Relaxed surfaces of MnSn2 (I4/mcm)

Miller indices refer to the conventional cell with roughly a = 6.6 Å, c = 5.4 Å. A slab's termination, or an adsorbate's site, needn't be the most stable one. Unless it was free, the lattice is the bulk crystal's, which may come from another functional.

A (100) slab (16 Mn and 32 Sn atoms), relaxed in RPBE with the first 24 atoms held:
48
Lattice="6.7736 0 0 0 11.1456 0 0 0 26.7294" pbc="T T F"
Mn 6.748 1.373 6.066
Mn 6.748 4.2 6.066
Mn 6.748 6.946 6.066
Mn 6.748 9.773 6.066
Sn 4.377 2.786 6.904
Sn 4.377 8.359 6.904
Sn 2.333 0 6.976
Sn 2.333 5.573 6.976
Sn 5.542 0 8.189
Sn 1.152 2.786 8.228
Sn 5.542 5.573 8.189
Sn 1.152 8.359 8.228
Mn 3.388 1.424 9.281
Mn 3.388 4.148 9.281
Mn 3.388 6.997 9.281
Mn 3.388 9.721 9.281
Sn 1.145 0 10.422
Sn 5.676 2.786 10.375
Sn 1.145 5.573 10.422
Sn 5.676 8.359 10.375
Sn 4.532 0 11.518
Sn 4.532 5.573 11.518
Sn 2.289 2.786 11.566
Sn 2.289 8.359 11.566
Mn 6.77 1.418 12.699
Mn 6.77 4.155 12.699
Mn 6.77 6.991 12.699
Mn 6.77 9.727 12.699
Sn 2.241 0 13.835
Sn 4.474 2.786 13.782
Sn 2.241 5.573 13.835
Sn 4.474 8.359 13.782
Sn 5.595 0 14.981
Sn 1.117 2.786 15.029
Sn 5.595 5.573 14.981
Sn 1.117 8.359 15.029
Mn 3.38 1.419 16.029
Mn 3.38 4.154 16.029
Mn 3.38 6.992 16.029
Mn 3.38 9.726 16.029
Sn 1.175 0 17.171
Sn 5.6 2.786 17.202
Sn 1.175 5.573 17.171
Sn 5.6 8.359 17.202
Sn 4.539 0 18.261
Sn 2.226 2.786 18.291
Sn 4.539 5.573 18.261
Sn 2.226 8.359 18.291

A (100) slab with H added as an adsorbate (1 H, 16 Mn and 32 Sn atoms), relaxed in RPBE with the first 24 atoms held:
49
Lattice="6.7736 0 0 0 11.1456 0 0 0 26.7294" pbc="T T F"
Sn 4.541 0 5.992
Sn 2.23 2.786 5.961
Sn 4.541 5.573 5.992
Sn 2.23 8.359 5.961
Sn 5.606 2.786 7.046
Sn 5.606 8.359 7.046
Sn 1.178 0 7.081
Sn 1.178 5.573 7.081
Mn 3.384 1.418 8.224
Mn 3.384 4.154 8.224
Mn 3.384 6.991 8.224
Mn 3.384 9.727 8.224
Sn 1.118 2.786 9.229
Sn 1.118 8.359 9.229
Sn 5.605 0 9.276
Sn 5.605 5.573 9.276
Sn 2.241 0 10.42
Sn 2.241 5.573 10.42
Sn 4.485 2.786 10.468
Sn 4.485 8.359 10.468
Mn 0 1.417 11.566
Mn 0 4.156 11.566
Mn 0 6.99 11.566
Mn 0 9.728 11.566
Sn 4.529 0 12.719
Sn 2.3 2.788 12.66
Sn 2.3 8.358 12.66
Sn 4.538 5.573 12.752
Sn 1.17 0 13.842
Sn 1.162 5.573 13.842
Sn 5.678 2.779 13.913
Sn 5.678 8.367 13.913
Mn 3.399 1.429 14.945
Mn 3.399 9.717 14.945
Mn 3.375 4.137 14.976
Mn 3.375 7.009 14.976
Sn 5.556 0 16.011
Sn 1.16 2.773 16.043
Sn 5.534 5.573 16.047
Sn 1.16 8.373 16.043
Sn 2.354 0 17.196
Sn 4.391 2.785 17.33
Sn 2.346 5.573 17.292
Sn 4.391 8.361 17.33
Mn 6.755 1.343 18.175
Mn 6.742 4.213 18.184
Mn 6.742 6.933 18.184
Mn 6.755 9.802 18.175
H 6.49 0 19.323

A (100) slab with S added as an adsorbate (16 Mn, 1 S and 32 Sn atoms, net moment 0.7 μB), relaxed in RPBE with the first 24 atoms held:
49
Lattice="6.7736 0 0 0 11.1456 0 0 0 26.7294" pbc="T T F"
Sn 4.541 0 5.992
Sn 2.23 2.786 5.961
Sn 4.541 5.573 5.992
Sn 2.23 8.359 5.961
Sn 5.606 2.786 7.046
Sn 5.606 8.359 7.046
Sn 1.178 0 7.081
Sn 1.178 5.573 7.081
Mn 3.384 1.418 8.224
Mn 3.384 4.154 8.224
Mn 3.384 6.991 8.224
Mn 3.384 9.727 8.224
Sn 1.118 2.786 9.229
Sn 1.118 8.359 9.229
Sn 5.605 0 9.276
Sn 5.605 5.573 9.276
Sn 2.241 0 10.42
Sn 2.241 5.573 10.42
Sn 4.485 2.786 10.468
Sn 4.485 8.359 10.468
Mn 0 1.417 11.566
Mn 0 4.156 11.566
Mn 0 6.99 11.566
Mn 0 9.728 11.566
Sn 4.531 0.01 12.73
Sn 2.304 2.786 12.672
Sn 4.531 5.562 12.73
Sn 2.288 8.359 12.672
Sn 1.145 0.008 13.863
Sn 5.692 2.786 13.908
Sn 1.145 5.565 13.863
Sn 5.658 8.359 13.892
Mn 3.412 1.423 14.981
Mn 3.412 4.149 14.981
Mn 3.384 6.99 14.955
Mn 3.384 9.729 14.955
Sn 1.179 2.786 16.027
Sn 1.115 8.359 16.011
Sn 5.584 5.626 16.095
Sn 5.584 11.093 16.095
Sn 2.333 0.008 17.25
Sn 4.438 2.786 17.329
Sn 2.333 5.565 17.25
Sn 4.413 8.359 17.293
Mn 0.004 1.348 18.191
Mn 0.004 4.225 18.191
Mn 0.04 6.962 18.297
Mn 0.04 9.757 18.297
S 0.552 8.358 19.954

A (100) slab (16 Mn and 32 Sn atoms), relaxed in RPBE with the first 24 atoms held:
48
Lattice="6.7736 0 0 0 11.1456 0 0 0 26.7294" pbc="T T F"
Sn 4.541 0 5.992
Sn 2.23 2.786 5.961
Sn 4.541 5.573 5.992
Sn 2.23 8.359 5.961
Sn 5.606 2.786 7.046
Sn 5.606 8.359 7.046
Sn 1.178 0 7.081
Sn 1.178 5.573 7.081
Mn 3.384 1.418 8.224
Mn 3.384 4.154 8.224
Mn 3.384 6.991 8.224
Mn 3.384 9.727 8.224
Sn 1.118 2.786 9.229
Sn 1.118 8.359 9.229
Sn 5.605 0 9.276
Sn 5.605 5.573 9.276
Sn 2.241 0 10.42
Sn 2.241 5.573 10.42
Sn 4.485 2.786 10.468
Sn 4.485 8.359 10.468
Mn 0 1.417 11.566
Mn 0 4.156 11.566
Mn 0 6.99 11.566
Mn 0 9.728 11.566
Sn 4.531 0.002 12.735
Sn 2.297 2.786 12.667
Sn 4.531 5.571 12.735
Sn 2.303 8.359 12.661
Sn 1.164 0 13.851
Sn 5.673 2.786 13.903
Sn 1.164 5.573 13.851
Sn 5.675 8.359 13.904
Mn 3.39 1.431 14.97
Mn 3.39 4.142 14.97
Mn 3.393 7 14.966
Mn 3.393 9.719 14.966
Sn 1.164 2.786 16.025
Sn 1.172 8.359 16.005
Sn 5.54 0.005 16.052
Sn 5.54 5.567 16.052
Sn 2.338 0.003 17.271
Sn 4.393 2.786 17.338
Sn 2.338 5.57 17.271
Sn 4.39 8.359 17.327
Mn 6.747 1.369 18.186
Mn 6.747 4.204 18.186
Mn 6.754 6.95 18.156
Mn 6.754 9.768 18.156
